Relaxed structures from a DFT study of CH2CHC adsorbed on Co/Si-terminated CoSi(100) precovered with 15.4 Si per nm²

They can include metastable forms and reference structures, such as a clean host or a free molecule. Learned potentials proposed many of the starting structures, and made any amorphous part.

A slab (C3Co48H3Si66), relaxed in rev-vdW-DF2 with the first 48 atoms held:
120
Lattice="12.4992 0 0 -3.1248 9.3744 0 0 0 27.5" pbc="T T F"
Co 0 2.219 6
Co 6.25 2.219 6
Co 3.125 5.344 6
Co 9.374 5.344 6
Co 0 8.469 6
Co 6.25 8.469 6
Si 0.983 0 6.055
Si 7.232 0 6.055
Si 4.107 3.125 6.055
Si 10.357 3.125 6.055
Si 0.983 6.25 6.055
Si 7.232 6.25 6.055
Si 4.687 0.58 6.874
Si 10.937 0.58 6.874
Co 2.468 1.562 6.929
Co 8.718 1.562 6.929
Si 1.562 3.704 6.874
Si 7.812 3.704 6.874
Co -0.657 4.687 6.929
Co 5.593 4.687 6.929
Si -1.562 6.829 6.874
Si 4.687 6.829 6.874
Co 2.468 7.812 6.929
Co 8.718 7.812 6.929
Co 4.687 2.468 8.21
Co 10.937 2.468 8.21
Co 1.562 5.593 8.21
Co 7.812 5.593 8.21
Co -1.562 8.718 8.21
Co 4.687 8.718 8.21
Si 0.58 1.562 8.264
Si 6.829 1.562 8.264
Si 3.704 4.687 8.264
Si 9.954 4.687 8.264
Si 0.58 7.812 8.264
Si 6.829 7.812 8.264
Co 5.344 0 9.138
Co 11.594 0 9.138
Si 3.125 0.983 9.084
Si 9.374 0.983 9.084
Co 2.219 3.125 9.138
Co 8.469 3.125 9.138
Si 0 4.107 9.084
Si 6.25 4.107 9.084
Co -0.906 6.25 9.138
Co 5.344 6.25 9.138
Si 3.125 7.232 9.084
Si 9.374 7.232 9.084
Co 0.011 2.212 10.426
Co 6.249 2.21 10.43
Co 3.129 5.337 10.448
Co 9.37 5.343 10.43
Co 0 8.461 10.436
Co 6.255 8.454 10.425
Si 0.989 0.002 10.478
Si 4.11 3.134 10.479
Si 10.362 3.131 10.467
Si 0.99 6.252 10.498
Si 7.238 6.257 10.486
Si 4.111 9.365 10.483
Si 4.69 0.582 11.275
Si 10.942 0.576 11.273
Co 2.478 1.572 11.35
Co 8.721 1.557 11.33
Si 1.571 3.714 11.304
Si 7.814 3.715 11.272
Co -0.645 4.689 11.322
Si -1.554 6.838 11.282
Si 4.704 6.817 11.297
Co 2.477 7.812 11.343
Co 5.604 4.7 11.351
Co 8.726 7.833 11.364
Co 10.968 2.411 12.64
Co 4.684 2.464 12.645
Si 0.603 1.534 12.701
Si 9.964 4.657 12.748
Co 1.627 5.568 12.733
Co 7.824 5.593 12.671
Si 6.857 7.801 12.723
Co 4.732 8.65 12.668
Co -1.579 8.712 12.668
Si 6.836 1.519 12.755
Si 3.746 4.662 12.769
Si 0.592 7.793 12.798
Si 9.331 0.932 13.442
Si -0.028 4.07 13.431
Co 5.311 0.001 13.5
Si 3.143 0.865 13.465
Co 8.449 3.086 13.476
Si 6.3 3.986 13.456
Co -0.933 6.215 13.506
Si 9.402 7.138 13.486
Si 3.139 7.201 13.467
Co 2.141 3.051 13.626
Co 11.543 0.002 13.683
Co 5.41 6.184 13.709
Si 11.474 2.019 14.899
Si 4.326 2.771 14.973
Si 7.693 6.002 15.04
Si -1.777 9.098 15.046
Si 2.028 5.565 15.118
Si 4.984 8.033 15.164
Si 6.004 1.206 15.438
Si 9.103 4.155 15.424
Si 4.305 5.039 15.466
Si -0.372 7.238 15.502
Si 8.297 1.989 15.597
Si -1.186 5.049 15.562
Si 2.62 8.322 15.581
Si 9.965 0.225 15.719
Si 0.782 3.536 15.71
Si 2.312 1.774 15.846
Si 8.68 8.101 15.879
C 1.38 7.059 16.253
Si 5.875 6.318 16.547
C 1.444 6.699 17.69
H 0.745 5.917 18.015
H 2.998 8.009 18.343
C 2.287 7.217 18.598
H 2.283 6.871 19.631

A slab (C3Co48H3Si66), relaxed in rev-vdW-DF2 with the first 48 atoms held:
120
Lattice="12.4992 0 0 -3.1248 9.3744 0 0 0 27.5" pbc="T T F"
Co 0 2.219 6
Co 6.25 2.219 6
Co 3.125 5.344 6
Co 9.374 5.344 6
Co 0 8.469 6
Co 6.25 8.469 6
Si 0.983 0 6.055
Si 7.232 0 6.055
Si 4.107 3.125 6.055
Si 10.357 3.125 6.055
Si 0.983 6.25 6.055
Si 7.232 6.25 6.055
Si 4.687 0.58 6.874
Si 10.937 0.58 6.874
Co 2.468 1.562 6.929
Co 8.718 1.562 6.929
Si 1.562 3.704 6.874
Si 7.812 3.704 6.874
Co -0.657 4.687 6.929
Co 5.593 4.687 6.929
Si -1.562 6.829 6.874
Si 4.687 6.829 6.874
Co 2.468 7.812 6.929
Co 8.718 7.812 6.929
Co 4.687 2.468 8.21
Co 10.937 2.468 8.21
Co 1.562 5.593 8.21
Co 7.812 5.593 8.21
Co -1.562 8.718 8.21
Co 4.687 8.718 8.21
Si 0.58 1.562 8.264
Si 6.829 1.562 8.264
Si 3.704 4.687 8.264
Si 9.954 4.687 8.264
Si 0.58 7.812 8.264
Si 6.829 7.812 8.264
Co 5.344 0 9.138
Co 11.594 0 9.138
Si 3.125 0.983 9.084
Si 9.374 0.983 9.084
Co 2.219 3.125 9.138
Co 8.469 3.125 9.138
Si 0 4.107 9.084
Si 6.25 4.107 9.084
Co -0.906 6.25 9.138
Co 5.344 6.25 9.138
Si 3.125 7.232 9.084
Si 9.374 7.232 9.084
Co 0.008 2.206 10.425
Co 6.247 2.21 10.438
Co 3.147 5.34 10.438
Co 9.365 5.342 10.438
Co -0.001 8.462 10.431
Co 6.25 8.455 10.439
Si 0.989 0.001 10.481
Si 4.116 3.129 10.479
Si 10.359 3.132 10.468
Si 0.99 6.248 10.468
Si 7.237 6.26 10.495
Si 4.111 9.369 10.49
Si 4.691 0.587 11.279
Si 10.942 0.576 11.275
Co 8.717 1.562 11.341
Si 1.563 3.694 11.277
Si 7.808 3.723 11.281
Co -0.659 4.698 11.326
Si -1.567 6.846 11.277
Si 4.719 6.83 11.294
Co 2.484 7.809 11.334
Co 2.487 1.576 11.355
Co 5.607 4.703 11.37
Co 8.724 7.834 11.369
Co 10.971 2.41 12.635
Co 1.621 5.521 12.631
Si 0.607 1.545 12.7
Co 4.679 2.449 12.691
Si 3.739 4.639 12.744
Si 9.955 4.669 12.749
Co 7.802 5.609 12.702
Si 0.58 7.769 12.726
Si 6.858 7.805 12.744
Co -1.557 8.72 12.674
Co 4.731 8.659 12.717
Si 6.834 1.521 12.761
Si -0.043 4.087 13.441
Si 3.159 7.135 13.402
Si 3.147 0.89 13.475
Si 9.341 0.958 13.451
Co 8.443 3.118 13.489
Si 6.279 3.994 13.494
Co -0.936 6.227 13.507
Si 9.406 7.145 13.492
Co 2.194 9.294 13.505
Co 11.575 0.005 13.716
Co 2.099 3.098 13.651
Co 5.343 6.214 13.758
Si 11.508 2.038 14.886
Si 2.195 5.312 14.945
Si -1.828 9.168 15.022
Si 4.549 2.519 15.087
Si 7.732 6.019 15.076
Si 4.986 8.084 15.246
Si 6.27 0.927 15.396
Si 9.189 4.203 15.416
Si 1.966 7.852 15.367
Si 4.459 4.843 15.487
Si -0.379 7.33 15.475
Si 8.398 2.038 15.617
Si -1.07 5.101 15.612
Si 9.994 0.198 15.688
Si 2.372 1.788 15.817
Si 0.772 3.51 15.766
Si 8.71 8.103 15.935
C 3.386 8.649 16.337
Si 5.888 6.306 16.544
C 3.609 8.598 17.794
H 4.471 9.166 18.172
H 1.967 7.361 18.346
C 2.836 7.941 18.671
H 3.049 7.963 19.74

A slab (C3Co48H3Si66), relaxed in rev-vdW-DF2 with the first 48 atoms held:
120
Lattice="12.4992 0 0 -3.1248 9.3744 0 0 0 27.5" pbc="T T F"
Co 0 2.219 6
Co 6.25 2.219 6
Co 3.125 5.344 6
Co 9.374 5.344 6
Co 0 8.469 6
Co 6.25 8.469 6
Si 0.983 0 6.055
Si 7.232 0 6.055
Si 4.107 3.125 6.055
Si 10.357 3.125 6.055
Si 0.983 6.25 6.055
Si 7.232 6.25 6.055
Si 4.687 0.58 6.874
Si 10.937 0.58 6.874
Co 2.468 1.562 6.929
Co 8.718 1.562 6.929
Si 1.562 3.704 6.874
Si 7.812 3.704 6.874
Co -0.657 4.687 6.929
Co 5.593 4.687 6.929
Si -1.562 6.829 6.874
Si 4.687 6.829 6.874
Co 2.468 7.812 6.929
Co 8.718 7.812 6.929
Co 4.687 2.468 8.21
Co 10.937 2.468 8.21
Co 1.562 5.593 8.21
Co 7.812 5.593 8.21
Co -1.562 8.718 8.21
Co 4.687 8.718 8.21
Si 0.58 1.562 8.264
Si 6.829 1.562 8.264
Si 3.704 4.687 8.264
Si 9.954 4.687 8.264
Si 0.58 7.812 8.264
Si 6.829 7.812 8.264
Co 5.344 0 9.138
Co 11.594 0 9.138
Si 3.125 0.983 9.084
Si 9.374 0.983 9.084
Co 2.219 3.125 9.138
Co 8.469 3.125 9.138
Si 0 4.107 9.084
Si 6.25 4.107 9.084
Co -0.906 6.25 9.138
Co 5.344 6.25 9.138
Si 3.125 7.232 9.084
Si 9.374 7.232 9.084
Co 0.002 2.215 10.42
Co 6.243 2.209 10.433
Co 3.144 5.344 10.444
Co 9.368 5.325 10.433
Co 0.004 8.463 10.43
Co 6.239 8.456 10.434
Si 0.992 0.002 10.476
Si 4.112 3.137 10.493
Si 10.354 3.127 10.474
Si 7.236 6.246 10.483
Si 0.996 6.257 10.48
Si 4.107 9.362 10.492
Si 4.681 0.595 11.28
Si 10.943 0.576 11.252
Si 1.568 3.701 11.286
Si 7.806 3.702 11.296
Co -0.649 4.686 11.322
Si -1.552 6.825 11.269
Si 4.703 6.827 11.321
Co 8.741 7.804 11.319
Co 2.478 1.582 11.354
Co 8.706 1.563 11.361
Co 5.606 4.704 11.366
Co 2.486 7.809 11.36
Co 10.942 2.419 12.647
Si 0.61 1.547 12.701
Si 6.804 1.518 12.73
Co 4.687 2.503 12.694
Co 1.615 5.526 12.657
Co 7.826 5.578 12.672
Si 6.873 7.8 12.721
Co -1.548 8.689 12.653
Co 4.74 8.662 12.73
Si 9.952 4.622 12.77
Si 3.748 4.687 12.785
Si 0.588 7.768 12.77
Si -0.064 4.048 13.435
Si 9.417 7.123 13.432
Si 3.127 0.881 13.465
Si 9.404 0.89 13.453
Si 6.29 4.022 13.5
Co -0.937 6.192 13.498
Si 3.122 7.196 13.526
Co 8.484 9.348 13.453
Co 2.144 9.356 13.476
Co 8.421 3.034 13.595
Co 2.113 3.097 13.702
Co 5.4 6.212 13.729
Si 11.387 1.683 14.936
Si 4.216 2.925 15.031
Si 1.969 5.321 14.965
Si 7.676 6.104 15.039
Si 4.889 8.572 15.101
Si -1.528 8.915 15.086
Si 5.631 1.093 15.426
Si 7.896 1.796 15.44
Si 4.277 5.22 15.524
Si 0.031 7.13 15.473
Si 9.005 4.226 15.55
Si -1.207 5.12 15.591
Si 8.708 8.301 15.573
Si 0.504 3.351 15.72
Si 2.334 8.149 15.652
Si 2.257 1.775 15.864
Si 10.063 0.288 16.319
Si 5.819 6.761 16.394
C 8.673 2.853 16.784
C 9.381 2.373 17.837
C 9.495 0.907 18.083
H 8.523 0.42 18.276
H 10.046 3.036 18.409
H 10.197 0.635 18.882

A slab (C3Co48H3Si66), relaxed in rev-vdW-DF2 with the first 48 atoms held:
120
Lattice="12.4992 0 0 -3.1248 9.3744 0 0 0 27.5" pbc="T T F"
Co 0 2.219 6
Co 6.25 2.219 6
Co 3.125 5.344 6
Co 9.374 5.344 6
Co 0 8.469 6
Co 6.25 8.469 6
Si 0.983 0 6.055
Si 7.232 0 6.055
Si 4.107 3.125 6.055
Si 10.357 3.125 6.055
Si 0.983 6.25 6.055
Si 7.232 6.25 6.055
Si 4.687 0.58 6.874
Si 10.937 0.58 6.874
Co 2.468 1.562 6.929
Co 8.718 1.562 6.929
Si 1.562 3.704 6.874
Si 7.812 3.704 6.874
Co -0.657 4.687 6.929
Co 5.593 4.687 6.929
Si -1.562 6.829 6.874
Si 4.687 6.829 6.874
Co 2.468 7.812 6.929
Co 8.718 7.812 6.929
Co 4.687 2.468 8.21
Co 10.937 2.468 8.21
Co 1.562 5.593 8.21
Co 7.812 5.593 8.21
Co -1.562 8.718 8.21
Co 4.687 8.718 8.21
Si 0.58 1.562 8.264
Si 6.829 1.562 8.264
Si 3.704 4.687 8.264
Si 9.954 4.687 8.264
Si 0.58 7.812 8.264
Si 6.829 7.812 8.264
Co 5.344 0 9.138
Co 11.594 0 9.138
Si 3.125 0.983 9.084
Si 9.374 0.983 9.084
Co 2.219 3.125 9.138
Co 8.469 3.125 9.138
Si 0 4.107 9.084
Si 6.25 4.107 9.084
Co -0.906 6.25 9.138
Co 5.344 6.25 9.138
Si 3.125 7.232 9.084
Si 9.374 7.232 9.084
Co 0.008 2.206 10.426
Co 6.247 2.21 10.437
Co 3.147 5.34 10.438
Co 9.365 5.343 10.438
Co -0.001 8.462 10.432
Co 6.251 8.455 10.437
Si 0.989 0.001 10.482
Si 4.117 3.129 10.479
Si 10.359 3.131 10.468
Si 0.99 6.247 10.469
Si 7.237 6.26 10.495
Si 4.112 9.37 10.49
Si 4.691 0.586 11.279
Si 10.942 0.575 11.275
Co 8.718 1.564 11.337
Si 1.564 3.693 11.277
Si 7.807 3.724 11.281
Co -0.659 4.698 11.327
Si -1.567 6.845 11.277
Si 4.719 6.829 11.293
Co 2.482 7.809 11.334
Co 2.487 1.575 11.357
Co 5.606 4.703 11.37
Co 8.722 7.834 11.372
Co 10.97 2.409 12.635
Co 1.621 5.52 12.632
Si 0.605 1.543 12.7
Co 4.681 2.446 12.691
Si 3.738 4.637 12.744
Si 9.954 4.669 12.749
Co 7.8 5.608 12.704
Si 0.581 7.769 12.729
Si 6.853 7.805 12.749
Co -1.557 8.719 12.676
Co 4.727 8.662 12.704
Si 6.836 1.521 12.76
Si 9.339 0.957 13.446
Si -0.043 4.084 13.441
Si 3.164 7.134 13.4
Si 3.148 0.888 13.476
Co 8.443 3.119 13.486
Si 6.279 3.994 13.495
Co -0.935 6.226 13.507
Si 9.406 7.146 13.493
Co 2.199 9.291 13.508
Co 2.098 3.097 13.649
Co 11.572 0.004 13.716
Co 5.339 6.219 13.765
Si 11.505 2.036 14.888
Si 2.199 5.31 14.945
Si -1.829 9.165 15.024
Si 4.554 2.509 15.085
Si 7.742 6.015 15.077
Si 4.981 8.058 15.29
Si 6.269 0.919 15.403
Si 9.193 4.193 15.42
Si 1.968 7.848 15.367
Si 4.463 4.832 15.482
Si -0.38 7.329 15.48
Si 8.395 2.03 15.606
Si -1.069 5.098 15.61
Si 9.979 0.187 15.685
Si 2.375 1.785 15.816
Si 0.774 3.507 15.764
Si 8.707 8.106 15.937
C 3.377 8.656 16.357
Si 5.903 6.272 16.552
C 3.568 8.579 17.82
H 3.762 7.582 18.235
H 6.446 1.266 18.297
C 6.641 0.252 18.657
H 6.784 0.125 19.731

A slab (C3Co48H3Si66), relaxed in rev-vdW-DF2 with the first 48 atoms held:
120
Lattice="12.4992 0 0 -3.1248 9.3744 0 0 0 27.5" pbc="T T F"
Co 0 2.219 6
Co 6.25 2.219 6
Co 3.125 5.344 6
Co 9.374 5.344 6
Co 0 8.469 6
Co 6.25 8.469 6
Si 0.983 0 6.055
Si 7.232 0 6.055
Si 4.107 3.125 6.055
Si 10.357 3.125 6.055
Si 0.983 6.25 6.055
Si 7.232 6.25 6.055
Si 4.687 0.58 6.874
Si 10.937 0.58 6.874
Co 2.468 1.562 6.929
Co 8.718 1.562 6.929
Si 1.562 3.704 6.874
Si 7.812 3.704 6.874
Co -0.657 4.687 6.929
Co 5.593 4.687 6.929
Si -1.562 6.829 6.874
Si 4.687 6.829 6.874
Co 2.468 7.812 6.929
Co 8.718 7.812 6.929
Co 4.687 2.468 8.21
Co 10.937 2.468 8.21
Co 1.562 5.593 8.21
Co 7.812 5.593 8.21
Co -1.562 8.718 8.21
Co 4.687 8.718 8.21
Si 0.58 1.562 8.264
Si 6.829 1.562 8.264
Si 3.704 4.687 8.264
Si 9.954 4.687 8.264
Si 0.58 7.812 8.264
Si 6.829 7.812 8.264
Co 5.344 0 9.138
Co 11.594 0 9.138
Si 3.125 0.983 9.084
Si 9.374 0.983 9.084
Co 2.219 3.125 9.138
Co 8.469 3.125 9.138
Si 0 4.107 9.084
Si 6.25 4.107 9.084
Co -0.906 6.25 9.138
Co 5.344 6.25 9.138
Si 3.125 7.232 9.084
Si 9.374 7.232 9.084
Co 0.011 2.212 10.426
Co 6.25 2.21 10.428
Co 3.128 5.337 10.449
Co 9.37 5.343 10.43
Co 0 8.46 10.436
Co 6.255 8.453 10.425
Si 0.988 0.002 10.478
Si 4.11 3.134 10.477
Si 10.362 3.131 10.467
Si 0.99 6.25 10.5
Si 7.238 6.257 10.486
Si 4.111 9.365 10.483
Si 4.69 0.582 11.273
Si 10.942 0.576 11.273
Co 2.478 1.571 11.348
Co 8.722 1.558 11.329
Si 1.571 3.715 11.307
Si 7.815 3.715 11.272
Co -0.645 4.689 11.323
Co 5.604 4.7 11.349
Si -1.555 6.838 11.282
Si 4.704 6.817 11.298
Co 2.478 7.811 11.345
Co 8.724 7.833 11.364
Co 10.968 2.41 12.64
Co 4.686 2.464 12.641
Si 0.602 1.534 12.701
Si 9.965 4.657 12.749
Co 1.628 5.57 12.745
Co 7.825 5.593 12.67
Si 6.856 7.802 12.723
Co 4.73 8.65 12.668
Co -1.581 8.714 12.668
Si 6.837 1.52 12.752
Si 3.746 4.661 12.766
Si 0.592 7.794 12.793
Si 9.33 0.932 13.441
Si -0.028 4.07 13.432
Co 5.312 0.004 13.499
Si 3.144 0.863 13.461
Co 8.449 3.087 13.476
Si 6.3 3.987 13.453
Co -0.933 6.217 13.505
Si 9.401 7.138 13.486
Si 3.139 7.2 13.473
Co 2.143 3.045 13.623
Co 11.542 0.002 13.685
Co 5.412 6.186 13.707
Si 11.468 2.02 14.9
Si 4.318 2.769 14.967
Si 7.698 6 15.042
Si -1.787 9.104 15.047
Si 2.037 5.58 15.149
Si 4.981 8.023 15.179
Si 5.998 1.209 15.438
Si 9.11 4.154 15.425
Si 4.316 5.037 15.45
Si -0.378 7.244 15.493
Si 8.294 1.99 15.597
Si -1.182 5.053 15.571
Si 2.614 8.326 15.582
Si 9.956 0.219 15.717
Si 0.781 3.55 15.706
Si 2.3 1.78 15.848
Si 8.677 8.102 15.882
C 1.373 7.053 16.253
Si 5.88 6.305 16.552
C 1.362 6.891 17.737
H 2.499 5.097 17.965
H 0.827 7.676 18.291
C 1.943 5.909 18.441
H 1.883 5.892 19.529

A slab (Co48Si66), relaxed in rev-vdW-DF2 with the first 48 atoms held:
114
Lattice="12.4992 0 0 -3.1248 9.3744 0 0 0 27.5" pbc="T T F"
Co 0 2.219 6
Co 6.25 2.219 6
Co 3.125 5.344 6
Co 9.374 5.344 6
Co 0 8.469 6
Co 6.25 8.469 6
Si 0.983 0 6.055
Si 7.232 0 6.055
Si 4.107 3.125 6.055
Si 10.357 3.125 6.055
Si 0.983 6.25 6.055
Si 7.232 6.25 6.055
Si 4.687 0.58 6.874
Si 10.937 0.58 6.874
Co 2.468 1.562 6.929
Co 8.718 1.562 6.929
Si 1.562 3.704 6.874
Si 7.812 3.704 6.874
Co -0.657 4.687 6.929
Co 5.593 4.687 6.929
Si -1.562 6.829 6.874
Si 4.687 6.829 6.874
Co 2.468 7.812 6.929
Co 8.718 7.812 6.929
Co 4.687 2.468 8.21
Co 10.937 2.468 8.21
Co 1.562 5.593 8.21
Co 7.812 5.593 8.21
Co -1.562 8.718 8.21
Co 4.687 8.718 8.21
Si 0.58 1.562 8.264
Si 6.829 1.562 8.264
Si 3.704 4.687 8.264
Si 9.954 4.687 8.264
Si 0.58 7.812 8.264
Si 6.829 7.812 8.264
Co 5.344 0 9.138
Co 11.594 0 9.138
Si 3.125 0.983 9.084
Si 9.374 0.983 9.084
Co 2.219 3.125 9.138
Co 8.469 3.125 9.138
Si 0 4.107 9.084
Si 6.25 4.107 9.084
Co -0.906 6.25 9.138
Co 5.344 6.25 9.138
Si 3.125 7.232 9.084
Si 9.374 7.232 9.084
Co 0.006 2.21 10.425
Co 6.25 2.217 10.431
Co 3.143 5.335 10.432
Co 9.368 5.338 10.439
Co 0 8.465 10.43
Co 6.254 8.455 10.423
Si 0.99 0.004 10.482
Si 4.114 3.134 10.479
Si 10.358 3.131 10.47
Si 0.992 6.256 10.475
Si 7.239 6.254 10.492
Si 4.109 9.37 10.478
Si 4.69 0.586 11.28
Si 10.942 0.572 11.276
Co 8.715 1.557 11.342
Si 1.563 3.7 11.283
Si 7.82 3.711 11.291
Co -0.655 4.694 11.324
Si -1.556 6.84 11.282
Si 4.7 6.813 11.296
Co 2.476 7.809 11.341
Co 2.476 1.58 11.358
Co 5.615 4.699 11.369
Co 8.733 7.826 11.363
Co 10.959 2.415 12.633
Co 1.624 5.541 12.633
Co 4.724 8.648 12.649
Si 0.606 1.537 12.721
Co 4.689 2.473 12.657
Co 7.824 5.588 12.697
Si 6.857 7.796 12.722
Co -1.563 8.713 12.673
Si 6.826 1.524 12.752
Si 3.744 4.659 12.757
Si 9.961 4.651 12.772
Si 0.591 7.788 12.775
Si -0.039 4.078 13.439
Si 3.152 0.898 13.469
Si 9.333 0.909 13.455
Co 8.445 3.066 13.53
Si 6.293 3.997 13.489
Co -0.927 6.214 13.506
Si 9.415 7.147 13.488
Si 3.115 7.198 13.487
Co 2.186 9.36 13.487
Co 2.126 3.109 13.647
Co 8.416 9.373 13.639
Co 5.374 6.205 13.682
Si 11.522 1.987 14.864
Si 2.14 5.285 14.923
Si 4.492 2.66 15.038
Si 4.909 8.201 15.044
Si 7.765 6 15.075
Si -1.59 9.024 15.075
Si 4.429 4.971 15.449
Si -0.002 7.272 15.421
Si 6.108 1 15.458
Si 9.195 4.163 15.463
Si -1.045 5.14 15.638
Si 10.082 0.253 15.732
Si 8.352 1.969 15.665
Si 0.727 3.448 15.743
Si 2.396 8.134 15.656
Si 2.393 1.792 15.814
Si 8.795 8.135 15.816
Si 5.87 6.497 16.427
